Relaxed surfaces of LiBC (P63/mmc)

Miller indices refer to the conventional cell with roughly a = 2.7 Å, c = 7.0 Å. A slab's termination, or an adsorbate's site, needn't be the most stable one. Unless it was free, the lattice is the bulk crystal's, which may come from another functional.

A (0001) slab (8 B, 8 C and 8 Li atoms), relaxed in r2SCAN+D3(BJ):
24
Lattice="2.7311 0 0 0 4.7303 0 0 0 27.8986" pbc="T T F"
Li 0 0.051 7.365
B 0 3.127 8.699
C 1.366 3.938 8.701
B 1.366 0.81 8.784
C 0 1.573 8.804
Li 0 0 10.486
Li 1.366 2.365 10.473
C 1.366 0.788 12.222
B 0 1.577 12.218
C 0 3.154 12.217
B 1.366 3.942 12.218
Li 0 0 13.949
Li 1.366 2.366 13.95
B 1.366 0.788 15.68
C 0 1.577 15.677
B 0 3.153 15.68
C 1.366 3.942 15.681
Li 0 0 17.426
Li 1.366 2.365 17.412
C 1.366 0.792 19.095
B 0 1.555 19.114
C 0 3.158 19.198
B 1.366 3.969 19.199
Li 1.366 2.315 20.533

A (0001) slab (12 B, 12 C and 12 Li atoms), relaxed in r2SCAN+D3(BJ) with the first 14 atoms held:
36
Lattice="2.7311 0 0 0 4.7303 0 0 0 34.818" pbc="T T F"
Li 0 0 13.949
Li 1.366 2.365 13.949
B 1.366 0.788 15.679
C 0 1.577 15.679
B 0 3.154 15.679
C 1.366 3.942 15.679
Li 0 0 17.409
Li 1.366 2.365 17.409
C 1.366 0.788 19.139
B 0 1.577 19.139
C 0 3.154 19.139
B 1.366 3.942 19.139
Li 0 0 20.869
Li 1.366 2.365 20.869
Li 0 0.051 7.365
B 0 3.127 8.699
C 1.366 3.938 8.701
B 1.366 0.81 8.784
C 0 1.573 8.804
Li 0 0 10.486
Li 1.366 2.365 10.473
C 1.366 0.788 12.222
B 0 1.577 12.218
C 0 3.154 12.217
B 1.366 3.942 12.218
B 1.366 0.788 22.6
C 0 1.577 22.596
B 0 3.153 22.6
C 1.366 3.942 22.601
Li 0 0 24.345
Li 1.366 2.365 24.332
C 1.366 0.792 26.014
B 0 1.555 26.034
C 0 3.158 26.117
B 1.366 3.969 26.119
Li 1.366 2.315 27.453
